Relaxed structures: Fm-3m NaCl(100) on Cmc21 Cs2Se3(010)

4 cells of NaCl(100) on 1 of Cs2Se3(010), with [01-1] along [100]; the film is strained by +4.0% and +1.3% in the plane and −0.9% along its normal. The learned potential PET-MAD placed the film on the substrate, for up to three pairs of terminations. DFT then relaxed up to 6 Å on each side of the interface, with the rest of the substrate held and the rest of the film rigid, and the same atoms of each slab alone.

The interface (28 Cl, 16 Cs, 28 Na and 24 Se atoms), relaxed in r2SCAN+rVV10:
96
Lattice="7.9551 0 0 0 8.1684 0 0 0 53.76" pbc="T T F"
Cs 7.951 8.022 6.634
Cs 3.972 2.495 6.715
Se 2.09 5.371 7.565
Se 5.864 5.358 7.572
Se 3.981 6.748 8.009
Se 7.949 2.671 8.911
Se 1.896 1.301 9.403
Se 6.048 1.302 9.399
Cs 0.003 6.379 10.316
Cs 3.975 4.153 10.519
Cs 3.978 0.026 12.24
Cs 0 2.303 12.486
Se 1.877 5.374 13.296
Se 6.078 5.374 13.296
Se 0 6.747 13.822
Se 3.978 2.663 14.686
Se 2.101 1.29 15.212
Se 5.854 1.29 15.212
Cs 3.978 6.387 16.022
Cs 0 4.11 16.268
Cs 0 0.026 17.983
Cs 3.978 2.303 18.229
Se 2.101 5.374 19.039
Se 5.854 5.374 19.039
Se 3.978 6.747 19.565
Se 0 2.663 20.429
Se 1.877 1.29 20.955
Se 6.078 1.29 20.955
Cs 0 6.387 21.765
Cs 3.978 4.11 22.011
Cs 3.971 0.111 23.838
Cs 7.921 2.197 24.029
Se 1.884 5.39 24.683
Se 6.082 5.39 24.698
Se 0.01 6.746 25.267
Se 3.793 2.492 26.464
Se 1.941 1.085 26.977
Se 5.75 1.265 27.044
Cs 3.986 6.273 27.437
Cs 0.05 4.077 27.486
Na 1.528 1.161 30.224
Na 5.444 1.235 30.177
Cl 3.426 3.388 30.417
Cl 7.426 7.167 30.353
Cl 7.439 3.252 30.625
Cl 3.471 7.284 30.596
Na 5.458 5.246 30.79
Na 1.475 5.313 30.796
Cl 1.454 1.181 33.226
Cl 5.428 1.195 33.227
Na 3.434 3.195 33.265
Na 3.448 7.364 33.342
Na 7.41 7.362 33.253
Na 7.421 3.182 33.351
Cl 1.446 5.284 33.398
Cl 5.431 5.276 33.395
Na 1.449 1.192 36.08
Na 5.427 1.192 36.08
Cl 3.438 3.234 36.08
Cl 7.416 3.234 36.08
Na 1.449 5.276 36.08
Na 5.427 5.276 36.08
Cl 3.438 7.318 36.08
Cl 7.416 7.318 36.08
Cl 1.449 1.192 38.831
Cl 5.427 1.192 38.831
Na 3.438 3.234 38.831
Na 7.416 3.234 38.831
Cl 1.449 5.276 38.831
Cl 5.427 5.276 38.831
Na 3.438 7.318 38.831
Na 7.416 7.318 38.831
Na 1.449 1.192 41.583
Na 5.427 1.192 41.583
Cl 3.438 3.234 41.583
Cl 7.416 3.234 41.583
Na 1.449 5.276 41.583
Na 5.427 5.276 41.583
Cl 3.438 7.318 41.583
Cl 7.416 7.318 41.583
Cl 1.449 1.189 44.324
Cl 5.427 1.189 44.324
Cl 1.449 5.274 44.324
Cl 5.427 5.274 44.324
Na 3.45 3.238 44.355
Na 7.428 3.238 44.355
Na 3.45 7.322 44.355
Na 7.428 7.322 44.355
Na 1.453 1.19 47.037
Na 5.431 1.19 47.037
Na 1.453 5.274 47.037
Na 5.431 5.274 47.037
Cl 3.44 3.229 47.138
Cl 7.418 3.229 47.138
Cl 3.44 7.314 47.138
Cl 7.418 7.314 47.138

The strained slab of Fm-3m NaCl(100) alone (28 Cl and 28 Na atoms), relaxed in r2SCAN+rVV10:
56
Lattice="7.9551 0 0 0 8.1684 0 0 0 30.24" pbc="T T F"
Cl 3.421 3.228 6.815
Cl 7.397 3.228 6.818
Cl 3.42 7.314 6.816
Cl 7.399 7.311 6.813
Na 1.439 1.184 6.917
Na 5.414 1.19 6.916
Na 1.435 5.276 6.922
Na 5.416 5.268 6.92
Cl 1.429 1.187 9.627
Cl 5.405 1.188 9.627
Na 3.418 3.224 9.59
Na 7.398 3.225 9.593
Cl 1.429 5.272 9.627
Cl 5.407 5.271 9.627
Na 3.422 7.316 9.593
Na 7.396 7.31 9.59
Na 1.427 1.19 12.369
Na 5.404 1.19 12.369
Cl 3.415 3.232 12.369
Cl 7.393 3.232 12.369
Na 1.427 5.274 12.369
Na 5.404 5.274 12.369
Cl 3.415 7.316 12.369
Cl 7.393 7.316 12.369
Cl 1.427 1.19 15.12
Cl 5.404 1.19 15.12
Na 3.415 3.232 15.12
Na 7.393 3.232 15.12
Cl 1.427 5.274 15.12
Cl 5.404 5.274 15.12
Na 3.415 7.316 15.12
Na 7.393 7.316 15.12
Na 1.427 1.19 17.872
Na 5.404 1.19 17.872
Cl 3.415 3.232 17.872
Cl 7.393 3.232 17.872
Na 1.427 5.274 17.872
Na 5.404 5.274 17.872
Cl 3.415 7.316 17.872
Cl 7.393 7.316 17.872
Cl 1.427 1.188 20.613
Cl 5.404 1.188 20.613
Na 3.427 3.237 20.644
Na 7.405 3.237 20.644
Cl 1.427 5.272 20.613
Cl 5.404 5.272 20.613
Na 3.427 7.321 20.644
Na 7.405 7.321 20.644
Na 1.43 1.188 23.326
Na 5.408 1.188 23.326
Na 1.43 5.272 23.326
Na 5.408 5.272 23.326
Cl 3.418 3.228 23.427
Cl 7.395 3.228 23.427
Cl 3.418 7.312 23.427
Cl 7.395 7.312 23.427
